Relaxed structures: P63/mmc Nb2AlC(0001) on P63mc AlN(11-20)

10 cells of Nb2AlC(0001) on 3 of AlN(11-20), with [1-100] along [1-100]; the film is strained by +0.2% and −3.7% in the plane and +1.5% along its normal. The learned potential PET-MAD placed the film on the substrate, for up to three pairs of terminations. DFT then relaxed up to 6 Å on each side of the interface, with the rest of the substrate held and the rest of the film rigid, and the same atoms of each slab alone.

The interface (92 Al, 20 C, 72 N and 40 Nb atoms), relaxed in r2SCAN+rVV10:
224
Lattice="0 5.3721 0 -14.9154 0 0 0 0 44.8" pbc="T T F"
N -11.808 0.896 6.937
N -6.837 0.896 6.937
N -1.865 0.896 6.937
N -14.293 4.478 6.938
N -9.321 4.478 6.938
N -4.349 4.478 6.938
Al -10.046 0.734 7.108
Al -5.074 0.734 7.108
Al -0.102 0.734 7.108
Al -12.53 4.64 7.105
Al -7.559 4.64 7.105
Al -2.587 4.64 7.105
Al -12.428 1.804 8.42
Al -7.456 1.804 8.42
Al -2.484 1.804 8.42
Al -9.943 3.568 8.419
Al -4.971 3.568 8.419
Al 0.001 3.568 8.419
N -14.324 1.79 8.457
N -9.353 1.79 8.457
N -4.381 1.79 8.457
N -11.838 3.582 8.455
N -6.867 3.582 8.455
N -1.895 3.582 8.455
N -11.853 0.905 10.013
Al -9.953 0.891 10.032
N -6.881 0.905 10.013
Al -4.981 0.891 10.032
N -1.909 0.905 10.013
Al -0.009 0.891 10.032
N -14.338 4.468 10.012
Al -12.438 4.482 10.031
N -9.366 4.468 10.012
Al -7.466 4.482 10.031
N -4.395 4.468 10.012
Al -2.494 4.482 10.031
N -14.333 1.79 11.565
Al -12.438 1.794 11.567
N -9.361 1.79 11.565
Al -7.466 1.794 11.567
N -4.39 1.79 11.565
Al -2.494 1.794 11.567
N -11.848 3.582 11.564
Al -9.952 3.579 11.567
N -6.876 3.582 11.564
Al -4.98 3.579 11.567
N -1.904 3.582 11.564
Al -0.009 3.579 11.567
N -11.849 0.895 13.114
Al -9.952 0.895 13.114
N -6.878 0.895 13.114
Al -4.98 0.895 13.114
N -1.906 0.895 13.114
Al -0.008 0.895 13.114
N -14.335 4.477 13.114
Al -12.438 4.477 13.114
N -9.364 4.477 13.114
Al -7.466 4.477 13.114
N -4.392 4.477 13.114
Al -2.494 4.477 13.114
N -14.335 1.791 14.664
Al -12.438 1.791 14.664
N -9.364 1.791 14.664
Al -7.466 1.791 14.664
N -4.392 1.791 14.664
Al -2.494 1.791 14.664
N -11.849 3.581 14.664
Al -9.952 3.581 14.664
N -6.878 3.581 14.664
Al -4.98 3.581 14.664
N -1.906 3.581 14.664
Al -0.008 3.581 14.664
N -11.849 0.895 16.215
Al -9.952 0.895 16.215
N -6.878 0.895 16.215
Al -4.98 0.895 16.215
N -1.906 0.895 16.215
Al -0.008 0.895 16.215
N -14.335 4.477 16.215
Al -12.438 4.477 16.215
N -9.364 4.477 16.215
Al -7.466 4.477 16.215
N -4.392 4.477 16.215
Al -2.494 4.477 16.215
N -14.335 1.791 17.766
Al -12.438 1.791 17.766
N -9.364 1.791 17.766
Al -7.466 1.791 17.766
N -4.392 1.791 17.766
Al -2.494 1.791 17.766
N -11.849 3.581 17.766
Al -9.952 3.581 17.766
N -6.878 3.581 17.766
Al -4.98 3.581 17.766
N -1.906 3.581 17.766
Al -0.008 3.581 17.766
N -11.845 0.878 19.293
Al -9.943 0.884 19.331
N -6.875 0.894 19.314
Al -4.979 0.906 19.333
N -1.912 0.915 19.334
Al -0.014 0.907 19.33
N -14.349 4.483 19.313
Al -12.449 4.475 19.271
N -9.347 4.47 19.314
Al -7.455 4.472 19.322
N -4.392 4.483 19.32
Al -2.495 4.486 19.348
N -11.812 3.53 20.747
Al -12.435 1.774 20.827
Al -9.928 3.553 20.842
N -14.331 1.809 20.889
N -9.354 1.761 20.92
Al -7.455 1.77 20.872
N -4.409 1.813 20.903
Al -2.514 1.822 20.875
N -6.892 3.571 20.879
Al -4.989 3.61 20.878
Al -0.03 3.591 20.867
N -1.917 3.617 20.953
Al -12.397 4.449 22.207
N -11.812 0.809 22.312
N -14.286 4.538 22.331
N -6.898 0.825 22.401
N -1.884 0.948 22.414
N -9.424 4.428 22.442
N -4.361 4.539 22.401
Al -9.94 0.871 22.506
Al -4.99 0.934 22.495
Al -0.015 0.923 22.464
Al -7.51 4.415 22.47
Al -2.472 4.537 22.571
N -12.114 3.344 23.705
Al -12.437 1.497 23.908
Al -7.477 1.732 23.92
Al -2.436 1.888 23.906
N -6.849 3.439 23.884
Al -10.259 3.61 23.922
Al -5.014 3.632 23.867
Al -14.041 3.656 23.922
N -4.342 1.857 24.032
N -14.362 1.759 24.061
N -9.443 1.725 24.223
N -2.088 3.792 24.326
Nb -0.613 2.905 25.935
Nb -13.948 0.448 26.039
Nb -4.995 0.491 26.048
Nb -2.021 0.209 26.078
Nb -10.864 0.487 26.079
Nb -3.492 2.994 26.051
Nb -12.375 3.2 26.123
Nb -6.576 3.212 26.098
Nb -8.067 0.482 26.199
Nb -9.434 3.096 26.275
C -2.024 2.092 27.328
C -13.914 2.221 27.275
C -5.043 2.219 27.326
C -3.535 4.822 27.289
C -0.51 4.781 27.26
C -12.448 4.929 27.326
C -6.49 4.936 27.344
C -10.968 2.216 27.411
C -7.951 2.196 27.471
C -9.493 4.886 27.469
Nb -3.518 1.244 28.584
Nb -0.518 1.244 28.56
Nb -12.47 1.278 28.6
Nb -6.467 1.282 28.638
Nb -13.968 3.942 28.569
Nb -2.013 3.917 28.605
Nb -4.991 3.956 28.585
Nb -9.489 1.301 28.709
Nb -10.99 3.995 28.671
Nb -7.961 3.997 28.68
Al -13.95 0.353 30.887
Al -10.966 0.353 30.887
Al -7.983 0.353 30.887
Al -5 0.353 30.887
Al -2.017 0.353 30.887
Al -12.458 3.039 30.887
Al -9.475 3.039 30.887
Al -6.492 3.039 30.887
Al -3.509 3.039 30.887
Al -0.526 3.039 30.887
Nb -12.458 1.259 33.147
Nb -9.475 1.259 33.147
Nb -6.492 1.259 33.147
Nb -3.509 1.259 33.147
Nb -0.526 1.259 33.147
Nb -13.95 3.945 33.147
Nb -10.967 3.945 33.147
Nb -7.984 3.945 33.147
Nb -5.001 3.945 33.147
Nb -2.018 3.945 33.147
C -13.952 2.164 34.422
C -10.969 2.164 34.422
C -7.986 2.164 34.422
C -5.002 2.164 34.422
C -2.019 2.164 34.422
C -12.46 4.85 34.422
C -9.477 4.85 34.422
C -6.494 4.85 34.422
C -3.511 4.85 34.422
C -0.528 4.85 34.422
Nb -13.951 0.38 35.681
Nb -10.968 0.38 35.681
Nb -7.985 0.38 35.681
Nb -5.002 0.38 35.681
Nb -2.019 0.38 35.681
Nb -12.46 3.066 35.681
Nb -9.476 3.066 35.681
Nb -6.493 3.066 35.681
Nb -3.51 3.066 35.681
Nb -0.527 3.066 35.681
Al -12.457 1.289 37.928
Al -9.474 1.289 37.928
Al -6.491 1.289 37.928
Al -3.508 1.289 37.928
Al -0.525 1.289 37.928
Al -13.949 3.975 37.928
Al -10.965 3.975 37.928
Al -7.982 3.975 37.928
Al -4.999 3.975 37.928
Al -2.016 3.975 37.928

The strained slab of P63/mmc Nb2AlC(0001) alone (20 Al, 20 C and 40 Nb atoms), relaxed in r2SCAN+rVV10:
80
Lattice="0 5.3721 0 -14.9154 0 0 0 0 25.6" pbc="T T F"
Nb -13.952 0.432 6.886
Nb -10.969 0.432 6.886
Nb -7.986 0.432 6.886
Nb -5.003 0.432 6.886
Nb -2.019 0.432 6.886
Nb -12.46 3.118 6.886
Nb -9.477 3.118 6.886
Nb -6.494 3.118 6.886
Nb -3.511 3.118 6.886
Nb -0.528 3.118 6.886
C -13.952 2.212 8.102
C -10.969 2.212 8.102
C -7.986 2.212 8.102
C -5.003 2.212 8.102
C -2.019 2.212 8.102
C -12.46 4.898 8.102
C -9.477 4.898 8.102
C -6.494 4.898 8.102
C -3.511 4.898 8.102
C -0.528 4.898 8.102
Nb -12.46 1.306 9.385
Nb -9.477 1.306 9.385
Nb -6.494 1.306 9.385
Nb -3.511 1.306 9.385
Nb -0.528 1.306 9.385
Nb -13.952 3.992 9.385
Nb -10.969 3.992 9.385
Nb -7.986 3.992 9.385
Nb -5.002 3.992 9.385
Nb -2.019 3.992 9.385
Al -13.952 0.378 11.655
Al -10.969 0.378 11.655
Al -7.985 0.378 11.655
Al -5.002 0.378 11.655
Al -2.019 0.378 11.655
Al -12.46 3.064 11.655
Al -9.477 3.064 11.655
Al -6.494 3.064 11.655
Al -3.511 3.064 11.655
Al -0.528 3.064 11.655
Nb -12.46 1.284 13.914
Nb -9.477 1.284 13.914
Nb -6.494 1.284 13.914
Nb -3.511 1.284 13.914
Nb -0.528 1.284 13.914
Nb -13.952 3.97 13.914
Nb -10.969 3.97 13.914
Nb -7.986 3.97 13.914
Nb -5.003 3.97 13.914
Nb -2.02 3.97 13.914
C -13.954 2.188 15.189
C -10.971 2.188 15.189
C -7.988 2.188 15.189
C -5.005 2.188 15.189
C -2.021 2.188 15.189
C -12.462 4.874 15.189
C -9.479 4.874 15.189
C -6.496 4.874 15.189
C -3.513 4.874 15.189
C -0.53 4.874 15.189
Nb -13.953 0.405 16.448
Nb -10.97 0.405 16.448
Nb -7.987 0.405 16.448
Nb -5.004 0.405 16.448
Nb -2.021 0.405 16.448
Nb -12.462 3.091 16.448
Nb -9.479 3.091 16.448
Nb -6.496 3.091 16.448
Nb -3.512 3.091 16.448
Nb -0.529 3.091 16.448
Al -12.459 1.314 18.695
Al -9.476 1.314 18.695
Al -6.493 1.314 18.695
Al -3.51 1.314 18.695
Al -0.527 1.314 18.695
Al -13.951 4 18.695
Al -10.967 4 18.695
Al -7.984 4 18.695
Al -5.001 4 18.695
Al -2.018 4 18.695

The interface (92 Al, 20 C, 72 N and 40 Nb atoms), relaxed in r2SCAN+rVV10:
224
Lattice="0 5.3721 0 -14.9154 0 0 0 0 44.8" pbc="T T F"
N -11.808 0.896 6.983
N -6.837 0.896 6.983
N -1.865 0.896 6.983
N -14.293 4.478 6.984
N -9.321 4.478 6.984
N -4.349 4.478 6.984
Al -10.046 0.734 7.155
Al -5.074 0.734 7.155
Al -0.102 0.734 7.155
Al -12.53 4.64 7.152
Al -7.559 4.64 7.152
Al -2.587 4.64 7.152
N -14.324 1.79 8.504
Al -12.428 1.804 8.467
N -9.353 1.79 8.504
Al -7.456 1.804 8.467
N -4.381 1.79 8.504
Al -2.484 1.804 8.467
N -11.838 3.582 8.502
Al -9.943 3.568 8.466
N -6.867 3.582 8.502
Al -4.971 3.568 8.466
N -1.895 3.582 8.502
Al 0.001 3.568 8.466
N -11.853 0.905 10.059
Al -9.953 0.891 10.079
N -6.881 0.905 10.059
Al -4.981 0.891 10.079
N -1.909 0.905 10.059
Al -0.009 0.891 10.079
N -14.338 4.468 10.059
Al -12.438 4.482 10.078
N -9.366 4.468 10.059
Al -7.466 4.482 10.078
N -4.395 4.468 10.059
Al -2.494 4.482 10.078
N -14.333 1.79 11.612
Al -12.438 1.794 11.614
N -9.361 1.79 11.612
Al -7.466 1.794 11.614
N -4.39 1.79 11.612
Al -2.494 1.794 11.614
N -11.848 3.582 11.611
Al -9.952 3.579 11.614
N -6.876 3.582 11.611
Al -4.98 3.579 11.614
N -1.904 3.582 11.611
Al -0.009 3.579 11.614
N -11.849 0.895 13.16
Al -9.952 0.895 13.16
N -6.878 0.895 13.16
Al -4.98 0.895 13.16
N -1.906 0.895 13.16
Al -0.008 0.895 13.16
N -14.335 4.477 13.16
Al -12.438 4.477 13.16
N -9.364 4.477 13.16
Al -7.466 4.477 13.16
N -4.392 4.477 13.16
Al -2.494 4.477 13.16
N -14.335 1.791 14.711
Al -12.438 1.791 14.711
N -9.364 1.791 14.711
Al -7.466 1.791 14.711
N -4.392 1.791 14.711
Al -2.494 1.791 14.711
N -11.849 3.581 14.711
Al -9.952 3.581 14.711
N -6.878 3.581 14.711
Al -4.98 3.581 14.711
N -1.906 3.581 14.711
Al -0.008 3.581 14.711
N -11.849 0.895 16.262
Al -9.952 0.895 16.262
N -6.878 0.895 16.262
Al -4.98 0.895 16.262
N -1.906 0.895 16.262
Al -0.008 0.895 16.262
N -14.335 4.477 16.262
Al -12.438 4.477 16.262
N -9.364 4.477 16.262
Al -7.466 4.477 16.262
N -4.392 4.477 16.262
Al -2.494 4.477 16.262
N -14.335 1.791 17.813
Al -12.438 1.791 17.813
N -9.364 1.791 17.813
Al -7.466 1.791 17.813
N -4.392 1.791 17.813
Al -2.494 1.791 17.813
N -11.849 3.581 17.813
Al -9.952 3.581 17.813
N -6.878 3.581 17.813
Al -4.98 3.581 17.813
N -1.906 3.581 17.813
Al -0.008 3.581 17.813
N -11.852 0.904 19.362
Al -9.954 0.898 19.357
N -6.874 0.9 19.363
Al -4.978 0.898 19.374
N -1.91 0.893 19.358
Al -0.011 0.893 19.371
N -14.336 4.474 19.363
Al -12.438 4.484 19.373
N -9.364 4.481 19.355
Al -7.465 4.48 19.376
N -4.392 4.477 19.363
Al -2.494 4.474 19.365
N -14.34 1.782 20.925
Al -12.449 1.816 20.905
N -9.362 1.802 20.892
Al -7.47 1.8 20.908
N -4.396 1.789 20.942
Al -2.491 1.783 20.912
N -11.854 3.608 20.945
Al -9.951 3.588 20.905
N -6.876 3.592 20.94
Al -4.985 3.582 20.907
N -1.91 3.573 20.913
Al -0.013 3.572 20.909
N -11.843 0.929 22.438
Al -9.965 0.894 22.427
N -1.872 0.868 22.431
N -9.333 4.498 22.426
N -4.385 4.501 22.446
Al -14.888 0.874 22.513
N -6.9 0.909 22.462
Al -5.016 0.898 22.506
N -14.353 4.452 22.463
Al -12.465 4.531 22.505
Al -7.443 4.49 22.531
Al -2.492 4.471 22.471
Al -4.915 3.537 23.924
Al -2.496 1.714 23.962
N -14.188 1.783 24.008
N -9.491 1.821 23.956
Al -7.559 1.806 23.984
N -4.383 1.763 24.048
Al -12.315 1.919 23.964
N -2.007 3.522 24.006
Al -0.074 3.516 23.974
Al -9.949 3.646 23.954
N -6.775 3.553 24.053
N -11.833 3.739 24.086
Al -10.058 1.363 25.804
Al -13.976 1.321 25.904
Al -2.592 3.891 25.883
Al -12.001 4.509 25.895
Al -4.512 1.445 25.954
Al -6.562 3.721 26.013
Al -7.256 0.99 26.276
Al -1.74 1.07 26.253
Al -14.787 4.109 26.316
Al -9.174 4.147 26.266
Nb -11.995 2.238 28.203
Nb -4.541 4.883 28.163
Nb -9.002 2.209 28.272
Nb -6.014 2.198 28.324
Nb -3.053 2.219 28.314
Nb -0.075 2.208 28.299
Nb -13.455 4.944 28.36
Nb -10.528 4.949 28.354
Nb -7.529 4.851 28.379
Nb -1.557 4.862 28.368
C -10.515 3.13 29.54
C -9.013 0.447 29.602
C -6.002 0.412 29.566
C -3.077 0.424 29.554
C -0.065 0.443 29.606
C -11.993 0.502 29.593
C -13.473 3.128 29.552
C -7.518 3.092 29.61
C -4.537 3.142 29.558
C -1.559 3.104 29.61
Nb -4.538 1.343 30.839
Nb -11.993 4.048 30.846
Nb -7.514 1.336 30.866
Nb -1.566 1.34 30.867
Nb -13.489 1.372 30.855
Nb -10.5 1.373 30.85
Nb -9.021 4.025 30.868
Nb -6.019 4.029 30.854
Nb -3.059 4.035 30.851
Nb -0.056 4.028 30.869
Al -11.996 2.272 33.114
Al -9.013 2.272 33.114
Al -6.03 2.272 33.114
Al -3.047 2.272 33.114
Al -0.064 2.272 33.114
Al -13.488 4.959 33.114
Al -10.505 4.959 33.114
Al -7.522 4.959 33.114
Al -4.539 4.959 33.114
Al -1.556 4.959 33.114
Nb -13.485 1.361 35.372
Nb -10.502 1.361 35.372
Nb -7.519 1.361 35.372
Nb -4.535 1.361 35.372
Nb -1.553 1.361 35.372
Nb -11.993 4.047 35.372
Nb -9.01 4.047 35.372
Nb -6.027 4.047 35.372
Nb -3.044 4.047 35.372
Nb -0.061 4.047 35.372
C -11.995 0.453 36.678
C -9.012 0.453 36.678
C -6.029 0.453 36.678
C -3.046 0.453 36.678
C -0.062 0.453 36.678
C -13.486 3.139 36.678
C -10.503 3.139 36.678
C -7.52 3.139 36.678
C -4.537 3.139 36.678
C -1.554 3.139 36.678
Nb -11.994 2.232 37.862
Nb -9.011 2.232 37.862
Nb -6.028 2.232 37.862
Nb -3.045 2.232 37.862
Nb -0.062 2.232 37.862
Nb -13.486 4.918 37.862
Nb -10.503 4.918 37.862
Nb -7.52 4.918 37.862
Nb -4.536 4.918 37.862
Nb -1.553 4.918 37.862

The strained slab of P63/mmc Nb2AlC(0001) alone (20 Al, 20 C and 40 Nb atoms), relaxed in r2SCAN+rVV10:
80
Lattice="0 5.3721 0 -14.9154 0 0 0 0 25.6" pbc="T T F"
Al -13.501 1.331 6.905
Al -10.518 1.332 6.905
Al -7.535 1.331 6.905
Al -4.552 1.331 6.905
Al -1.569 1.331 6.905
Al -12.01 4.018 6.905
Al -9.027 4.017 6.905
Al -6.043 4.017 6.905
Al -3.06 4.018 6.905
Al -0.077 4.018 6.905
Nb -12.011 2.241 9.145
Nb -9.028 2.241 9.145
Nb -6.045 2.241 9.145
Nb -3.061 2.241 9.145
Nb -0.078 2.241 9.145
Nb -13.502 4.927 9.145
Nb -10.519 4.927 9.145
Nb -7.536 4.927 9.145
Nb -4.553 4.927 9.145
Nb -1.57 4.927 9.145
C -12.011 0.466 10.42
C -9.027 0.466 10.42
C -6.044 0.466 10.42
C -3.061 0.466 10.42
C -0.078 0.466 10.42
C -13.502 3.152 10.42
C -10.519 3.152 10.42
C -7.536 3.152 10.42
C -4.553 3.152 10.42
C -1.57 3.152 10.42
Nb -13.502 1.375 11.693
Nb -10.519 1.375 11.693
Nb -7.536 1.375 11.693
Nb -4.553 1.375 11.693
Nb -1.57 1.375 11.693
Nb -12.011 4.061 11.693
Nb -9.028 4.061 11.693
Nb -6.045 4.061 11.693
Nb -3.061 4.061 11.693
Nb -0.078 4.061 11.693
Al -12.013 2.29 13.947
Al -9.03 2.29 13.947
Al -6.047 2.29 13.947
Al -3.063 2.29 13.947
Al -0.08 2.29 13.947
Al -13.504 4.976 13.947
Al -10.521 4.976 13.947
Al -7.538 4.976 13.947
Al -4.555 4.976 13.947
Al -1.572 4.976 13.947
Nb -13.501 1.378 16.205
Nb -10.518 1.378 16.205
Nb -7.535 1.378 16.205
Nb -4.552 1.378 16.205
Nb -1.569 1.378 16.205
Nb -12.009 4.064 16.205
Nb -9.027 4.064 16.205
Nb -6.043 4.064 16.205
Nb -3.06 4.064 16.205
Nb -0.077 4.064 16.205
C -12.011 0.47 17.511
C -9.028 0.47 17.511
C -6.045 0.47 17.511
C -3.062 0.47 17.511
C -0.079 0.47 17.511
C -13.503 3.156 17.511
C -10.52 3.156 17.511
C -7.536 3.156 17.511
C -4.553 3.156 17.511
C -1.57 3.156 17.511
Nb -12.01 2.249 18.695
Nb -9.027 2.249 18.695
Nb -6.044 2.249 18.695
Nb -3.061 2.249 18.695
Nb -0.078 2.249 18.695
Nb -13.502 4.935 18.695
Nb -10.519 4.935 18.695
Nb -7.536 4.935 18.695
Nb -4.553 4.935 18.695
Nb -1.57 4.935 18.695
